Relaxed structures from a DFT study of interstitial N at the perfect 60° dislocation in Si (Fd-3m)

They can include metastable forms and reference structures, such as a clean host or a free molecule. Learned potentials proposed many of the starting structures, and made any amorphous part.

The defect in the dipole's cell (NSi576, charge -3), relaxed in r2SCAN:
577
Lattice="18.2425 -18.9558 -1.0481 21.6862 18.9558 0.6063 0 0 15.3992" pbc="T T T"
Si 23.818 -0.401 -0.186
Si 25.962 0.442 -0.192
Si 17.61 -2.763 -0.067
Si 19.856 -16.205 0.005
Si 22.129 -15.396 0.017
Si 20.04 -6.722 0.045
Si 22.248 -5.925 0.043
Si 15.462 -3.601 0.002
Si 22.072 -3.56 -0.042
Si 24.27 -2.744 -0.025
Si 15.555 -15.416 0.062
Si 15.672 -13.073 0.131
Si 22.288 -13.033 0.066
Si 24.553 -12.268 0.106
Si 17.872 -12.246 0.084
Si 17.899 -9.89 0.102
Si 24.587 -9.882 0.103
Si 20.105 -9.083 0.077
Si 13.492 -6.841 0.141
Si 26.808 -6.67 0.113
Si 15.632 -5.955 0.082
Si 28.811 -3.32 0.114
Si 11.283 -3.181 0.138
Si 13.541 -9.161 0.171
Si 26.831 -9.081 0.161
Si 29.028 -5.762 0.171
N 30.193 -2.426 0.22
Si 11.34 -9.892 0.338
Si 10.881 -0.931 0.324
Si 31.838 -2.507 0.351
Si 9.116 -6.141 0.478
Si 38.83 -0.437 0.509
Si 32.44 -0.23 0.455
Si 34.653 0.469 0.514
Si 6.9 -6.781 0.6
Si 9.127 -3.853 0.585
Si 35.031 2.781 0.727
Si 4.971 -2.735 0.751
Si 30.806 3.825 0.891
Si 33.034 6.756 0.876
Si 5.428 -0.401 0.963
Si 7.7 0.323 1.029
Si 1.164 0.413 0.969
Si 30.817 6.112 0.998
Si 29.088 0.852 1.146
Si 8.407 2.629 1.128
Si 28.594 9.866 1.137
Si 28.66 3.106 1.334
Si 10.841 3.299 1.337
Si 10.846 5.754 1.291
Si 26.446 6.807 1.332
Si 13.087 9.07 1.309
Si 26.396 9.128 1.303
Si 24.288 13.07 1.345
Si 17.675 5.909 1.429
Si 24.299 5.932 1.393
Si 13.094 6.644 1.355
Si 19.888 6.705 1.428
Si 19.832 9.067 1.397
Si 15.342 9.865 1.371
Si 22.043 9.874 1.373
Si 22.085 12.233 1.391
Si 15.391 12.257 1.37
Si 17.663 13.016 1.41
Si 24.442 15.423 1.413
Si 15.619 2.725 1.491
Si 22.312 2.746 1.539
Si 17.829 3.545 1.511
Si 24.465 3.58 1.474
Si 17.865 15.38 1.462
Si 20.133 16.181 1.473
Si 13.966 -0.458 1.67
Si 20.531 -0.413 1.723
Si 27.185 -0.311 1.75
Si 16.105 0.387 1.658
Si 22.71 0.404 1.73
Si 18.798 -15.403 1.947
Si 18.736 -3.569 1.877
Si 14.361 -2.811 1.921
Si 20.916 -2.762 1.867
Si 16.57 -16.247 1.971
Si 18.953 -13.044 2
Si 21.184 -12.236 1.994
Si 21.221 -9.872 2.003
Si 16.798 -9.103 2.033
Si 23.453 -9.082 2.019
Si 16.73 -6.749 2.008
Si 23.402 -6.706 1.983
Si 18.912 -5.93 1.963
Si 25.627 -5.889 2.018
Si 12.35 -3.911 2.042
Si 25.433 -3.51 1.968
Si 27.632 -2.648 2.018
Si 14.595 -12.271 2.066
Si 14.616 -9.934 2.093
Si 27.978 -9.908 2.103
Si 30.217 -6.597 2.11
Si 12.426 -6.194 2.118
Si 32.52 -5.863 2.235
Si 31.232 0.698 2.247
Si 10.235 -9.168 2.302
Si 32.751 -3.48 2.297
Si 10.22 -6.866 2.362
Si 35.061 -2.764 2.368
Si 35.568 -0.432 2.443
Si 5.852 -5.955 2.549
Si 8.107 -2.944 2.545
Si 37.822 0.372 2.464
Si 5.918 -3.625 2.645
Si 33.987 3.607 2.671
Si 10.834 -0.898 2.769
Si 31.777 2.927 2.756
Si 34.072 5.937 2.773
Si 2.204 -0.398 2.897
Si 4.478 0.419 2.934
Si 8.557 -0.659 2.95
Si 4.975 2.751 2.991
Si 29.723 6.82 2.973
Si 29.695 9.125 3.033
Si 7.31 3.479 3.056
Si 7.432 5.867 3.088
Si 27.559 6.031 3.237
Si 9.715 6.614 3.192
Si 11.964 9.925 3.213
Si 25.306 9.934 3.222
Si 12.146 2.628 3.317
Si 14.284 5.879 3.301
Si 16.519 6.69 3.341
Si 23.193 6.725 3.317
Si 16.477 9.068 3.305
Si 23.133 9.079 3.292
Si 18.715 9.853 3.323
Si 18.767 12.219 3.333
Si 25.332 12.263 3.256
Si 21.003 13.023 3.329
Si 25.565 2.792 3.417
Si 14.392 3.496 3.379
Si 21.177 3.556 3.444
Si 27.662 3.703 3.358
Si 21.008 5.913 3.36
Si 21.194 15.381 3.391
Si 23.425 16.225 3.37
Si 12.678 0.306 3.495
Si 18.992 2.747 3.459
Si 17.213 -0.423 3.627
Si 19.378 0.4 3.62
Si 23.922 -0.39 3.679
Si 26.096 0.484 3.674
Si 15.472 -3.604 3.848
Si 22.061 -3.555 3.827
Si 17.617 -2.768 3.793
Si 19.864 -16.199 3.861
Si 15.504 -15.444 3.901
Si 22.132 -15.382 3.87
Si 22.294 -13.021 3.917
Si 17.859 -12.258 3.933
Si 20.102 -9.086 3.927
Si 20.039 -6.722 3.894
Si 15.632 -5.96 3.938
Si 22.248 -5.921 3.895
Si 29.069 -3.308 3.937
Si 11.206 -3.001 3.85
Si 24.26 -2.743 3.857
Si 15.652 -13.089 3.971
Si 24.559 -12.253 3.955
Si 17.893 -9.897 3.952
Si 24.6 -9.865 3.951
Si 26.851 -9.063 4.009
Si 13.504 -6.879 4.045
Si 26.834 -6.641 3.96
Si 29.085 -5.753 4.016
Si 13.545 -9.19 4.051
Si 11.338 -9.911 4.195
Si 31.525 -2.642 4.157
Si 32.1 -0.31 4.198
Si 9.125 -6.096 4.315
Si 34.445 0.4 4.322
Si 6.91 -6.755 4.441
Si 9.119 -3.795 4.408
Si 38.85 -0.446 4.375
Si 4.996 -2.736 4.62
Si 34.96 2.725 4.56
Si 33.027 6.735 4.735
Si 1.156 0.423 4.821
Si 30.823 3.776 4.765
Si 5.531 -0.413 4.857
Si 30.811 6.075 4.86
Si 7.872 0.301 4.968
Si 8.439 2.635 4.99
Si 28.597 9.89 4.981
Si 10.851 5.756 5.145
Si 26.433 6.848 5.126
Si 26.392 9.161 5.123
Si 10.855 3.306 5.195
Si 24.3 5.939 5.238
Si 13.097 6.644 5.205
Si 13.086 9.068 5.157
Si 19.831 9.066 5.25
Si 15.34 9.86 5.222
Si 22.043 9.873 5.225
Si 22.086 12.233 5.246
Si 15.382 12.251 5.213
Si 24.294 13.065 5.208
Si 15.608 2.726 5.338
Si 28.735 2.974 5.319
Si 24.454 3.585 5.328
Si 17.671 5.906 5.281
Si 19.886 6.702 5.282
Si 17.658 13.009 5.259
Si 17.878 15.37 5.327
Si 24.459 15.42 5.282
Si 20.139 16.177 5.335
Si 22.304 2.752 5.383
Si 17.824 3.54 5.362
Si 13.832 -0.502 5.492
Si 15.999 0.377 5.493
Si 22.712 0.41 5.547
Si 20.545 -0.412 5.555
Si 18.734 -3.573 5.736
Si 20.91 -2.761 5.726
Si 27.255 -0.321 5.672
Si 16.547 -16.248 5.81
Si 18.784 -15.405 5.792
Si 18.949 -13.045 5.849
Si 21.184 -12.235 5.844
Si 23.414 -6.698 5.831
Si 18.918 -5.931 5.816
Si 12.275 -3.743 5.804
Si 25.535 -3.501 5.786
Si 14.359 -2.813 5.758
Si 27.796 -2.641 5.837
Si 14.609 -12.288 5.921
Si 21.225 -9.868 5.852
Si 16.802 -9.102 5.884
Si 23.461 -9.076 5.868
Si 16.737 -6.747 5.859
Si 12.377 -6.068 5.934
Si 25.648 -5.883 5.868
Si 14.631 -9.961 5.952
Si 27.979 -9.905 5.954
Si 30.225 -6.605 5.973
Si 10.238 -9.149 6.143
Si 32.513 -5.869 6.081
Si 32.637 -3.48 6.108
Si 10.21 -6.844 6.202
Si 34.991 -2.766 6.182
Si 35.496 -0.434 6.245
Si 31.395 0.642 6.216
Si 37.778 0.373 6.285
Si 5.87 -5.952 6.404
Si 8.172 -2.944 6.418
Si 29.112 0.871 6.4
Si 5.968 -3.619 6.508
Si 34.025 3.607 6.533
Si 31.833 2.926 6.63
Si 34.087 5.936 6.628
Si 2.188 -0.395 6.729
Si 4.438 0.435 6.745
Si 4.978 2.758 6.834
Si 29.715 6.843 6.813
Si 8.761 -0.719 6.908
Si 7.312 3.496 6.897
Si 7.433 5.88 6.934
Si 29.698 9.145 6.874
Si 9.715 6.62 7.041
Si 27.589 3.881 7.131
Si 27.509 6.164 7.056
Si 23.139 9.08 7.142
Si 11.964 9.918 7.063
Si 25.324 9.907 7.083
Si 25.351 12.247 7.111
Si 12.149 2.597 7.176
Si 14.388 3.485 7.233
Si 14.28 5.871 7.153
Si 21.016 5.912 7.211
Si 16.514 6.684 7.193
Si 23.202 6.727 7.167
Si 16.473 9.063 7.155
Si 18.711 9.849 7.173
Si 18.759 12.214 7.183
Si 20.995 13.018 7.179
Si 21.19 15.374 7.246
Si 23.411 16.229 7.216
Si 18.994 2.747 7.308
Si 25.57 2.79 7.253
Si 21.18 3.552 7.298
Si 17.21 -0.418 7.44
Si 12.742 0.28 7.422
Si 19.387 0.4 7.448
Si 23.826 -0.4 7.513
Si 25.97 0.439 7.504
Si 17.597 -2.763 7.634
Si 19.86 -16.203 7.704
Si 22.132 -15.389 7.717
Si 20.044 -6.722 7.745
Si 22.255 -5.921 7.743
Si 15.452 -3.601 7.702
Si 22.097 -3.557 7.66
Si 24.311 -2.738 7.678
Si 15.516 -15.447 7.762
Si 15.657 -13.095 7.831
Si 22.295 -13.025 7.766
Si 17.861 -12.256 7.784
Si 24.562 -12.256 7.806
Si 17.896 -9.896 7.802
Si 24.603 -9.864 7.803
Si 20.105 -9.084 7.777
Si 13.49 -6.841 7.84
Si 26.844 -6.638 7.815
Si 15.629 -5.955 7.782
Si 29.096 -3.299 7.833
Si 11.284 -3.181 7.838
Si 13.54 -9.16 7.871
Si 26.855 -9.063 7.862
Si 29.097 -5.751 7.879
Si 11.34 -9.889 8.038
Si 31.549 -2.64 8.049
Si 10.882 -0.932 8.024
Si 32.253 -0.332 8.143
Si 9.116 -6.14 8.178
Si 38.824 -0.441 8.208
Si 34.533 0.383 8.213
Si 6.9 -6.781 8.3
Si 9.127 -3.853 8.284
Si 4.979 -2.736 8.45
Si 34.98 2.719 8.425
Si 30.813 3.831 8.592
Si 33.035 6.759 8.576
Si 5.434 -0.402 8.662
Si 7.703 0.323 8.728
Si 1.157 0.417 8.668
Si 30.818 6.118 8.698
Si 8.41 2.629 8.828
Si 28.593 9.867 8.837
Si 29.065 0.903 8.851
Si 28.656 3.152 9.037
Si 10.842 3.299 9.037
Si 10.846 5.753 8.991
Si 26.445 6.809 9.036
Si 13.085 9.066 9.009
Si 26.396 9.129 9.005
Si 24.289 13.067 9.044
Si 17.675 5.908 9.129
Si 24.3 5.932 9.092
Si 13.094 6.641 9.055
Si 19.887 6.704 9.128
Si 19.832 9.065 9.097
Si 15.338 9.862 9.07
Si 22.043 9.871 9.073
Si 22.085 12.228 9.09
Si 15.381 12.256 9.068
Si 17.653 13.013 9.109
Si 24.455 15.418 9.112
Si 15.618 2.725 9.191
Si 22.313 2.746 9.238
Si 17.827 3.544 9.211
Si 24.466 3.579 9.173
Si 17.828 15.378 9.159
Si 20.109 16.181 9.171
Si 13.965 -0.458 9.369
Si 20.531 -0.411 9.419
Si 16.104 0.388 9.358
Si 22.711 0.404 9.428
Si 27.192 -0.294 9.455
Si 18.791 -15.402 9.639
Si 18.731 -3.571 9.567
Si 25.539 -3.491 9.638
Si 14.356 -2.81 9.623
Si 20.91 -2.762 9.551
Si 16.56 -16.252 9.664
Si 18.953 -13.043 9.697
Si 21.186 -12.232 9.691
Si 21.228 -9.866 9.701
Si 16.796 -9.105 9.731
Si 23.463 -9.072 9.717
Si 16.728 -6.751 9.706
Si 23.418 -6.693 9.679
Si 18.91 -5.93 9.66
Si 25.653 -5.876 9.717
Si 12.346 -3.911 9.743
Si 27.792 -2.608 9.704
Si 14.591 -12.275 9.763
Si 14.614 -9.937 9.791
Si 27.979 -9.911 9.807
Si 30.225 -6.612 9.835
Si 12.425 -6.194 9.818
Si 32.514 -5.879 9.945
Si 10.234 -9.167 10.002
Si 32.634 -3.493 9.998
Si 34.99 -2.771 10.049
Si 31.194 0.698 9.972
Si 10.219 -6.865 10.062
Si 35.533 -0.446 10.134
Si 37.797 0.369 10.149
Si 5.852 -5.956 10.248
Si 8.11 -2.944 10.246
Si 5.923 -3.626 10.345
Si 33.981 3.598 10.368
Si 10.836 -0.899 10.471
Si 31.772 2.926 10.459
Si 34.069 5.931 10.471
Si 8.559 -0.659 10.65
Si 2.209 -0.399 10.588
Si 4.48 0.421 10.629
Si 4.979 2.752 10.687
Si 29.722 6.822 10.673
Si 29.694 9.126 10.733
Si 7.312 3.48 10.754
Si 7.434 5.868 10.787
Si 27.558 6.033 10.941
Si 9.716 6.612 10.892
Si 11.963 9.912 10.916
Si 25.307 9.932 10.924
Si 12.147 2.628 11.017
Si 14.284 5.877 11.001
Si 16.518 6.688 11.04
Si 23.193 6.723 11.017
Si 16.476 9.066 11.003
Si 23.134 9.077 10.991
Si 18.714 9.851 11.02
Si 18.764 12.217 11.029
Si 25.333 12.261 10.955
Si 21.002 13.02 11.024
Si 25.567 2.792 11.115
Si 14.392 3.495 11.079
Si 21.177 3.555 11.144
Si 27.665 3.704 11.076
Si 21.008 5.912 11.06
Si 21.201 15.377 11.072
Si 23.428 16.224 11.058
Si 12.679 0.306 11.196
Si 18.992 2.747 11.157
Si 17.213 -0.424 11.324
Si 19.378 0.4 11.317
Si 23.92 -0.389 11.374
Si 26.095 0.484 11.386
Si 19.864 -16.2 11.55
Si 15.472 -3.605 11.545
Si 22.064 -3.557 11.49
Si 17.617 -2.769 11.487
Si 24.264 -2.744 11.504
Si 15.501 -15.446 11.596
Si 22.131 -15.383 11.563
Si 22.294 -13.022 11.613
Si 17.858 -12.259 11.629
Si 17.892 -9.898 11.649
Si 20.101 -9.087 11.623
Si 20.039 -6.723 11.588
Si 15.631 -5.961 11.636
Si 22.247 -5.923 11.586
Si 11.206 -3.001 11.554
Si 15.651 -13.09 11.667
Si 24.559 -12.254 11.652
Si 24.6 -9.865 11.651
Si 13.544 -9.192 11.749
Si 26.852 -9.064 11.711
Si 13.504 -6.88 11.744
Si 26.836 -6.642 11.667
Si 29.086 -5.754 11.732
Si 29.067 -3.307 11.705
Si 11.336 -9.914 11.893
Si 31.523 -2.643 11.927
Si 32.093 -0.311 11.919
Si 9.125 -6.095 12.016
Si 34.442 0.397 12.025
Si 6.91 -6.755 12.142
Si 9.119 -3.794 12.11
Si 38.85 -0.446 12.05
Si 4.996 -2.736 12.316
Si 34.957 2.724 12.259
Si 33.023 6.732 12.432
Si 1.156 0.422 12.504
Si 30.815 3.77 12.469
Si 5.531 -0.413 12.552
Si 30.807 6.07 12.559
Si 7.871 0.3 12.667
Si 8.439 2.634 12.688
Si 28.597 9.89 12.682
Si 10.851 5.756 12.846
Si 26.434 6.846 12.832
Si 26.393 9.159 12.826
Si 10.855 3.305 12.895
Si 24.3 5.938 12.937
Si 13.098 6.642 12.906
Si 13.087 9.065 12.862
Si 19.831 9.066 12.948
Si 15.342 9.858 12.919
Si 22.043 9.873 12.923
Si 15.385 12.248 12.925
Si 22.086 12.233 12.942
Si 24.294 13.065 12.905
Si 15.608 2.725 13.038
Si 28.738 2.936 13.025
Si 24.454 3.583 13.028
Si 17.672 5.905 12.98
Si 19.886 6.702 12.981
Si 17.66 13.008 12.957
Si 17.883 15.369 12.988
Si 24.458 15.421 12.973
Si 20.143 16.176 13.003
Si 22.304 2.751 13.082
Si 17.825 3.539 13.061
Si 13.833 -0.503 13.192
Si 16.001 0.376 13.192
Si 22.709 0.408 13.245
Si 20.544 -0.413 13.251
Si 18.74 -3.573 13.425
Si 25.436 -3.523 13.448
Si 20.919 -2.762 13.407
Si 27.236 -0.338 13.379
Si 16.555 -16.243 13.502
Si 18.79 -15.406 13.485
Si 18.948 -13.047 13.545
Si 21.181 -12.24 13.541
Si 21.218 -9.875 13.55
Si 23.396 -6.712 13.526
Si 18.92 -5.931 13.512
Si 12.278 -3.744 13.506
Si 14.363 -2.814 13.458
Si 27.638 -2.677 13.514
Si 14.61 -12.287 13.618
Si 16.803 -9.102 13.582
Si 23.451 -9.087 13.566
Si 16.738 -6.747 13.557
Si 12.378 -6.07 13.634
Si 25.621 -5.899 13.564
Si 14.632 -9.96 13.65
Si 27.98 -9.903 13.657
Si 30.222 -6.594 13.692
Si 10.238 -9.151 13.842
Si 32.527 -5.858 13.791
Si 32.76 -3.476 13.811
Si 10.211 -6.846 13.901
Si 35.072 -2.763 13.864
Si 35.533 -0.423 13.936
Si 31.416 0.634 13.946
Si 37.805 0.376 13.971
Si 5.869 -5.951 14.104
Si 8.169 -2.944 14.119
Si 29.126 0.821 14.106
Si 5.963 -3.618 14.208
Si 34.026 3.612 14.232
Si 31.834 2.925 14.33
Si 34.087 5.939 14.325
Si 2.182 -0.394 14.42
Si 4.436 0.432 14.44
Si 4.974 2.756 14.53
Si 29.714 6.84 14.513
Si 8.758 -0.718 14.608
Si 7.31 3.495 14.594
Si 7.432 5.878 14.633
Si 29.698 9.142 14.573
Si 9.715 6.621 14.741
Si 27.596 3.861 14.833
Si 27.513 6.148 14.756
Si 23.138 9.081 14.842
Si 11.967 9.927 14.764
Si 25.323 9.909 14.783
Si 25.349 12.249 14.811
Si 12.149 2.597 14.876
Si 14.389 3.485 14.933
Si 14.281 5.871 14.854
Si 21.016 5.911 14.91
Si 16.515 6.685 14.892
Si 23.202 6.727 14.867
Si 16.475 9.063 14.855
Si 18.712 9.851 14.872
Si 18.763 12.216 14.881
Si 20.998 13.02 14.875
Si 21.185 15.377 14.929
Si 23.408 16.229 14.906
Si 18.995 2.746 15.008
Si 25.567 2.789 14.953
Si 21.181 3.552 14.997
Si 17.212 -0.42 15.141
Si 12.743 0.279 15.121
Si 19.389 0.398 15.148
